Relaxed point defects in NbAlPt (F-43m)

Each is one defect in a periodic cell, named by the atoms that it adds and removes. Nearby atoms may have rearranged, and its site needn't be the most stable one. Unless it was free, the lattice is the bulk crystal's, which may come from another functional.

One Pt vacancy (Al20Nb20Pt19), relaxed in r2SCAN:
59
Lattice="-3.0223 6.0445 9.0668 9.0668 6.0445 3.0223 3.0223 6.0445 -9.0668" pbc="T T T"
Nb 3.173 6.192 -8.922
Al 3.016 6.04 -6.039
Al 6.05 9.071 -6.039
Pt 1.531 7.559 -4.553
Pt 10.598 10.6 -4.538
Al 3.018 9.069 -3.053
Nb 3.022 6.044 -3.007
Nb 6.034 9.057 -3.014
Al 9.065 9.068 -3.037
Nb 9.058 12.098 -3.033
Pt 1.516 4.512 -1.492
Pt 4.53 7.55 -1.501
Pt 1.516 10.597 -1.498
Pt 7.556 10.578 -1.511
Al 3.024 6 0.006
Nb 6.046 6.041 0.013
Nb 0.006 6.052 0.006
Al 0.006 9.112 -0.001
Nb 3.016 9.059 0.006
Al 6.046 9.068 0.015
Nb 9.078 9.057 -0.009
Al 3.028 12.085 -0.006
Nb 6.053 12.098 0.011
Al 9.082 12.088 -0.002
Nb 9.079 15.115 -0.002
Nb 2.877 2.875 0.151
Pt 4.521 4.515 1.516
Pt 1.511 7.556 1.511
Pt 7.575 7.553 1.531
Pt 4.514 10.6 1.516
Pt 7.566 13.606 1.515
Nb 0.145 2.875 2.871
Nb 2.871 12.236 2.877
Al -0.001 6 3.017
Al 6.075 6.043 3.018
Nb 3.017 6.052 3.016
Nb 0.006 9.059 3.017
Al 3.017 9.112 3.024
Nb 6.029 9.067 3.022
Al 9.061 9.071 3.016
Al 6.014 12.087 3.026
Nb 6.06 15.112 3.023
Pt 1.506 4.512 4.514
Pt -1.508 7.55 4.523
Pt 4.523 7.562 4.53
Pt 1.506 10.597 4.521
Pt 7.568 10.559 4.529
Pt 4.514 13.597 4.513
Nb 0.001 6.044 6.029
Al 3.007 6.044 6.046
Nb 3.01 9.07 6.046
Al 6.078 9.068 6.043
Al 3.021 12.087 6.011
Nb 6.043 12.086 6.032
Al 0.004 9.069 6.075
Pt 1.491 7.559 7.575
Pt 4.533 10.578 7.556
Al 2.989 9.068 9.068
Al 6.046 12.087 9.1
